Relaxed structures: F-43m GaSb(110) on Pm-3m CsBr(110)

1 cell of GaSb(110) on 1 of CsBr(110), with [1-10] along [001]; the film is strained by −1.1% and −1.1% in the plane and +0.7% along its normal. The learned potential PET-MAD placed the film on the substrate, for up to three pairs of terminations. DFT then relaxed up to 6 Å on each side of the interface, with the rest of the substrate held and the rest of the film rigid, and the same atoms of each slab alone.

The interface (6 Br, 6 Cs, 11 Ga and 11 Sb atoms), relaxed in r2SCAN+rVV10:
34
Lattice="4.2709 0 0 0 6.04 0 0 0 56" pbc="T T F"
Cs 0 3.019 7.6
Br 2.135 6.035 7.586
Cs 0.011 0.009 10.61
Br 2.127 3.018 10.604
Br 2.135 0 13.639
Cs 0 3.02 13.639
Cs 0 0 16.66
Br 2.135 3.02 16.66
Cs 4.27 3.011 19.716
Br 2.135 6.033 19.694
Cs 0 6.009 22.678
Br 2.134 3.013 22.766
Sb 2.148 0.884 26.045
Ga 0.013 2.204 26.763
Ga 2.149 5.672 28.403
Sb 0.014 4.122 28.53
Sb 2.149 1.061 30.651
Ga 0.014 2.594 30.698
Sb 0.014 4.101 32.855
Ga 2.15 5.628 32.855
Sb 2.15 1.081 35.03
Ga 0.015 2.608 35.031
Sb 0.014 4.101 37.206
Ga 2.15 5.628 37.206
Sb 2.15 1.081 39.382
Ga 0.015 2.608 39.382
Sb 0.014 4.101 41.558
Ga 2.15 5.628 41.558
Ga 0.016 2.593 43.714
Sb 2.151 1.058 43.755
Sb 0.014 4.114 45.869
Ga 2.152 5.661 46.01
Ga 0.01 2.147 47.581
Sb 2.145 0.862 48.371

The strained slab of F-43m GaSb(110) alone (11 Ga and 11 Sb atoms), relaxed in r2SCAN+rVV10:
22
Lattice="4.2709 0 0 0 6.04 0 0 0 35.84" pbc="T T F"
Sb 2.144 0.847 6.755
Ga 0.009 2.133 7.544
Ga 2.152 5.647 9.116
Sb 0.014 4.101 9.255
Sb 2.151 1.045 11.372
Ga 0.016 2.58 11.413
Sb 0.014 4.087 13.569
Ga 2.15 5.614 13.569
Sb 2.149 1.067 15.744
Ga 0.015 2.594 15.745
Sb 0.014 4.087 17.92
Ga 2.15 5.614 17.92
Sb 2.149 1.067 20.096
Ga 0.015 2.594 20.096
Sb 0.014 4.087 22.272
Ga 2.15 5.614 22.272
Ga 0.016 2.579 24.427
Sb 2.151 1.044 24.469
Sb 0.014 4.1 26.583
Ga 2.152 5.647 26.724
Ga 0.01 2.133 28.295
Sb 2.145 0.848 29.085
